Relaxed structures from a DFT study of CH2C(O)CHCHCHCH adsorbed on Rh(111)

They can include metastable forms and reference structures, such as a clean host or a free molecule. Learned potentials proposed many of the starting structures, and made any amorphous part.

A slab (C6H6ORh64), relaxed in rev-vdW-DF2 with the first 32 atoms held:
77
Lattice="10.7803 0 0 -5.3901 9.336 0 0 0 22.5" pbc="T T F"
Rh 0 1.556 6
Rh 2.695 1.556 6
Rh 5.39 1.556 6
Rh 8.085 1.556 6
Rh -1.347 3.89 6
Rh 1.347 3.89 6
Rh 4.043 3.89 6
Rh 6.738 3.89 6
Rh -2.695 6.224 6
Rh 0 6.224 6
Rh 2.695 6.224 6
Rh 5.39 6.224 6
Rh -4.043 8.558 6
Rh -1.348 8.558 6
Rh 1.348 8.558 6
Rh 4.043 8.558 6
Rh 1.347 0.778 8.2
Rh 4.043 0.778 8.2
Rh 6.738 0.778 8.2
Rh 9.433 0.778 8.2
Rh 0 3.112 8.2
Rh 2.695 3.112 8.2
Rh 5.39 3.112 8.2
Rh 8.085 3.112 8.2
Rh -1.347 5.446 8.2
Rh 1.347 5.446 8.2
Rh 4.043 5.446 8.2
Rh 6.738 5.446 8.2
Rh -2.695 7.78 8.2
Rh 0 7.78 8.2
Rh 2.695 7.78 8.2
Rh 5.39 7.78 8.2
Rh 1.338 2.334 10.358
Rh 4.035 2.333 10.364
Rh 6.724 2.339 10.359
Rh 9.421 2.339 10.365
Rh -2.7 4.685 10.369
Rh -0.009 4.687 10.383
Rh 2.689 4.683 10.364
Rh 5.39 4.695 10.391
Rh -4.038 7.011 10.377
Rh -1.347 7.009 10.366
Rh 1.345 7.018 10.359
Rh 4.056 6.997 10.398
Rh -2.701 9.323 10.377
Rh -0.009 9.325 10.377
Rh 2.692 9.328 10.367
Rh 5.39 9.33 10.368
Rh -0.031 1.583 12.517
Rh 2.689 1.577 12.521
Rh 5.369 1.564 12.533
Rh 8.052 1.554 12.532
Rh -1.358 3.877 12.523
Rh 1.347 3.868 12.522
Rh 4.03 3.882 12.523
Rh 6.732 3.868 12.521
Rh 2.697 6.207 12.546
Rh 3.999 8.591 12.512
Rh -2.704 6.211 12.552
Rh 0.016 6.189 12.632
Rh 5.372 6.221 12.62
Rh -4.085 8.616 12.626
Rh -1.38 8.562 12.597
Rh 1.325 8.593 12.645
C 1.04 7.319 14.166
C -1.482 7.666 14.549
O 5.698 6.578 14.621
C -2.699 6.83 14.589
C -4.051 7.414 14.636
C -0.226 6.889 14.666
H 1.938 6.935 14.698
C -4.28 8.826 14.754
H 5.489 9.122 15.048
H -2.626 5.843 15.073
H -1.495 8.649 15.056
H 1.906 0.125 15.153
H -0.238 6.044 15.373

A slab (C6H6ORh64), relaxed in rev-vdW-DF2 with the first 32 atoms held:
77
Lattice="10.7803 0 0 -5.3901 9.336 0 0 0 22.5" pbc="T T F"
Rh 0 1.556 6
Rh 2.695 1.556 6
Rh 5.39 1.556 6
Rh 8.085 1.556 6
Rh -1.347 3.89 6
Rh 1.347 3.89 6
Rh 4.043 3.89 6
Rh 6.738 3.89 6
Rh -2.695 6.224 6
Rh 0 6.224 6
Rh 2.695 6.224 6
Rh 5.39 6.224 6
Rh -4.043 8.558 6
Rh -1.348 8.558 6
Rh 1.348 8.558 6
Rh 4.043 8.558 6
Rh 1.347 0.778 8.2
Rh 4.043 0.778 8.2
Rh 6.738 0.778 8.2
Rh 9.433 0.778 8.2
Rh 0 3.112 8.2
Rh 2.695 3.112 8.2
Rh 5.39 3.112 8.2
Rh 8.085 3.112 8.2
Rh -1.347 5.446 8.2
Rh 1.347 5.446 8.2
Rh 4.043 5.446 8.2
Rh 6.738 5.446 8.2
Rh -2.695 7.78 8.2
Rh 0 7.78 8.2
Rh 2.695 7.78 8.2
Rh 5.39 7.78 8.2
Rh 0.011 0.003 10.399
Rh 8.085 0 10.357
Rh -1.348 2.345 10.371
Rh 1.342 2.341 10.367
Rh 4.028 2.332 10.359
Rh 6.734 2.338 10.353
Rh -2.693 4.677 10.39
Rh -0.004 4.67 10.362
Rh 2.681 4.664 10.366
Rh 5.386 4.673 10.362
Rh -4.035 7.002 10.392
Rh -1.357 7.014 10.372
Rh 1.326 6.992 10.368
Rh 4.037 6.995 10.358
Rh -2.708 9.328 10.397
Rh -0.02 9.333 10.376
Rh 8.044 1.531 12.518
Rh 2.7 1.578 12.525
Rh 5.386 1.573 12.514
Rh 4.008 3.889 12.535
Rh 6.687 3.87 12.522
Rh 2.68 6.215 12.52
Rh 5.341 6.206 12.522
Rh 0.026 6.261 12.541
Rh 4.019 8.546 12.525
Rh 1.365 8.561 12.514
Rh -0.012 1.529 12.55
Rh -1.406 3.845 12.603
Rh -2.73 6.209 12.586
Rh -1.337 8.597 12.565
Rh 1.34 3.892 12.656
Rh -4.089 8.555 12.662
C 0.079 3.42 14.152
C -1.188 5.606 14.478
H -0.271 6.255 14.55
O -1.471 8.439 14.623
H 0.254 2.453 14.676
C -1.018 4.183 14.684
C -2.458 6.262 14.7
C -2.564 7.724 14.696
C -3.857 8.383 14.779
H 1.583 0.062 15.189
H -3.268 5.691 15.167
H 6.101 7.777 15.178
H -1.718 3.688 15.371

A slab (C6H6ORh64), relaxed in rev-vdW-DF2 with the first 32 atoms held:
77
Lattice="10.7803 0 0 -5.3901 9.336 0 0 0 22.5" pbc="T T F"
Rh 0 1.556 6
Rh 2.695 1.556 6
Rh 5.39 1.556 6
Rh 8.085 1.556 6
Rh -1.347 3.89 6
Rh 1.347 3.89 6
Rh 4.043 3.89 6
Rh 6.738 3.89 6
Rh -2.695 6.224 6
Rh 0 6.224 6
Rh 2.695 6.224 6
Rh 5.39 6.224 6
Rh -4.043 8.558 6
Rh -1.348 8.558 6
Rh 1.348 8.558 6
Rh 4.043 8.558 6
Rh 1.347 0.778 8.2
Rh 4.043 0.778 8.2
Rh 6.738 0.778 8.2
Rh 9.433 0.778 8.2
Rh 0 3.112 8.2
Rh 2.695 3.112 8.2
Rh 5.39 3.112 8.2
Rh 8.085 3.112 8.2
Rh -1.347 5.446 8.2
Rh 1.347 5.446 8.2
Rh 4.043 5.446 8.2
Rh 6.738 5.446 8.2
Rh -2.695 7.78 8.2
Rh 0 7.78 8.2
Rh 2.695 7.78 8.2
Rh 5.39 7.78 8.2
Rh -0.004 0.016 10.368
Rh 2.692 0.011 10.36
Rh 5.393 0.007 10.352
Rh 8.094 0.002 10.364
Rh 1.341 2.342 10.365
Rh 4.045 2.347 10.383
Rh 6.741 2.339 10.357
Rh 9.428 2.336 10.374
Rh -0.017 4.652 10.395
Rh 2.703 4.653 10.383
Rh 5.388 4.658 10.372
Rh 8.077 4.656 10.377
Rh -1.359 6.994 10.368
Rh 1.355 6.991 10.36
Rh 4.066 6.986 10.389
Rh 6.73 6.996 10.373
Rh 5.399 1.518 12.508
Rh 2.677 1.569 12.532
Rh 6.732 3.841 12.55
Rh 1.357 3.904 12.53
Rh 2.68 6.232 12.524
Rh -2.689 6.288 12.528
Rh 0.014 6.25 12.528
Rh 4.034 8.54 12.51
Rh -4.027 8.593 12.522
Rh -1.339 8.572 12.521
Rh 1.337 8.553 12.53
Rh 8.1 1.509 12.631
Rh -0.01 1.551 12.637
Rh 5.398 6.271 12.581
Rh 4.037 3.884 12.659
Rh -1.345 3.971 12.694
C 9.404 1.732 14.183
O 6.136 5.903 14.505
C 7.081 3.68 14.644
C 5.956 4.592 14.604
C -1.237 3.11 14.666
C -2.296 4.078 14.711
C 4.582 4.076 14.705
H 9.532 0.903 14.901
H 6.852 2.659 14.971
H 3.883 4.804 15.137
H -2.068 5.06 15.14
H 4.502 3.079 15.155
H -0.32 3.354 15.218

A slab (C6H6ORh64), relaxed in rev-vdW-DF2 with the first 32 atoms held:
77
Lattice="10.7803 0 0 -5.3901 9.336 0 0 0 22.5" pbc="T T F"
Rh 0 1.556 6
Rh 2.695 1.556 6
Rh 5.39 1.556 6
Rh 8.085 1.556 6
Rh -1.347 3.89 6
Rh 1.347 3.89 6
Rh 4.043 3.89 6
Rh 6.738 3.89 6
Rh -2.695 6.224 6
Rh 0 6.224 6
Rh 2.695 6.224 6
Rh 5.39 6.224 6
Rh -4.043 8.558 6
Rh -1.348 8.558 6
Rh 1.348 8.558 6
Rh 4.043 8.558 6
Rh 1.347 0.778 8.2
Rh 4.043 0.778 8.2
Rh 6.738 0.778 8.2
Rh 9.433 0.778 8.2
Rh 0 3.112 8.2
Rh 2.695 3.112 8.2
Rh 5.39 3.112 8.2
Rh 8.085 3.112 8.2
Rh -1.347 5.446 8.2
Rh 1.347 5.446 8.2
Rh 4.043 5.446 8.2
Rh 6.738 5.446 8.2
Rh -2.695 7.78 8.2
Rh 0 7.78 8.2
Rh 2.695 7.78 8.2
Rh 5.39 7.78 8.2
Rh 2.689 0.004 10.36
Rh 5.392 0.005 10.365
Rh 8.075 0.018 10.395
Rh 10.768 0.006 10.362
Rh 1.338 2.339 10.359
Rh 4.044 2.343 10.36
Rh 6.75 2.344 10.4
Rh 9.423 2.34 10.374
Rh -0.003 4.671 10.378
Rh 2.684 4.681 10.369
Rh 5.397 4.667 10.375
Rh 8.082 4.668 10.366
Rh -4.042 7.003 10.352
Rh -1.343 6.997 10.376
Rh 1.333 6.993 10.393
Rh 4.029 7.001 10.366
Rh 0.038 1.548 12.511
Rh 2.699 1.563 12.522
Rh 5.368 1.557 12.526
Rh -1.319 3.879 12.525
Rh 4.075 3.877 12.524
Rh 5.365 6.244 12.517
Rh -2.746 6.287 12.503
Rh 4.022 8.536 12.526
Rh -4.06 8.571 12.522
Rh -1.367 8.586 12.53
Rh 1.323 8.582 12.529
Rh 8.101 1.552 12.632
Rh 1.409 3.896 12.618
Rh 6.727 3.945 12.624
Rh 2.668 6.216 12.649
Rh -0.076 6.251 12.697
C 1.774 5.134 14.196
O 8.366 2.002 14.642
C 8.409 3.324 14.641
C -1.048 3.945 14.613
C 7.144 4.046 14.703
C -0.735 5.37 14.713
C 0.612 5.873 14.694
H -0.241 3.252 14.882
H 2.582 4.878 14.904
H 7.19 5.085 15.053
H -1.496 6.037 15.133
H 6.345 3.464 15.178
H 0.805 6.785 15.274

A slab (C6H6ORh64), relaxed in rev-vdW-DF2 with the first 32 atoms held:
77
Lattice="10.7803 0 0 -5.3901 9.336 0 0 0 22.5" pbc="T T F"
Rh 0 1.556 6
Rh 2.695 1.556 6
Rh 5.39 1.556 6
Rh 8.085 1.556 6
Rh -1.347 3.89 6
Rh 1.347 3.89 6
Rh 4.043 3.89 6
Rh 6.738 3.89 6
Rh -2.695 6.224 6
Rh 0 6.224 6
Rh 2.695 6.224 6
Rh 5.39 6.224 6
Rh -4.043 8.558 6
Rh -1.348 8.558 6
Rh 1.348 8.558 6
Rh 4.043 8.558 6
Rh 1.347 0.778 8.2
Rh 4.043 0.778 8.2
Rh 6.738 0.778 8.2
Rh 9.433 0.778 8.2
Rh 0 3.112 8.2
Rh 2.695 3.112 8.2
Rh 5.39 3.112 8.2
Rh 8.085 3.112 8.2
Rh -1.347 5.446 8.2
Rh 1.347 5.446 8.2
Rh 4.043 5.446 8.2
Rh 6.738 5.446 8.2
Rh -2.695 7.78 8.2
Rh 0 7.78 8.2
Rh 2.695 7.78 8.2
Rh 5.39 7.78 8.2
Rh 2.687 0.008 10.357
Rh 5.393 0.014 10.366
Rh 1.339 2.344 10.355
Rh 6.725 2.347 10.376
Rh 9.411 2.333 10.372
Rh 4.046 2.359 10.361
Rh -0.017 4.677 10.359
Rh 2.701 4.698 10.389
Rh 5.393 4.681 10.405
Rh 8.069 4.666 10.373
Rh -1.364 7.01 10.37
Rh 1.353 7.015 10.382
Rh 4.046 7.003 10.385
Rh 6.721 6.998 10.375
Rh 2.697 9.333 10.352
Rh 5.378 9.329 10.363
Rh 0.028 1.579 12.508
Rh 2.685 1.573 12.531
Rh -1.341 3.904 12.521
Rh 1.323 3.891 12.516
Rh 4.002 3.908 12.518
Rh -2.717 6.213 12.538
Rh -0.049 6.231 12.519
Rh -4.018 8.578 12.51
Rh -1.371 8.589 12.525
Rh 1.286 8.555 12.509
Rh 8.115 1.549 12.585
Rh 2.636 6.218 12.587
Rh 4.066 8.583 12.589
Rh 5.34 1.591 12.652
Rh 6.726 3.869 12.684
Rh 5.401 6.256 12.679
C 6.318 2.455 14.209
C 7.774 0.369 14.474
H 1.46 9.074 14.519
C 7.562 1.792 14.623
O 2.646 6.815 14.553
C 3.746 7.546 14.63
C 5.032 6.835 14.716
C 3.649 9.001 14.672
H 5.731 3.01 14.962
H 9.877 0.223 15.104
H 5.869 7.438 15.091
H 8.284 2.361 15.226
H 4.944 5.861 15.216
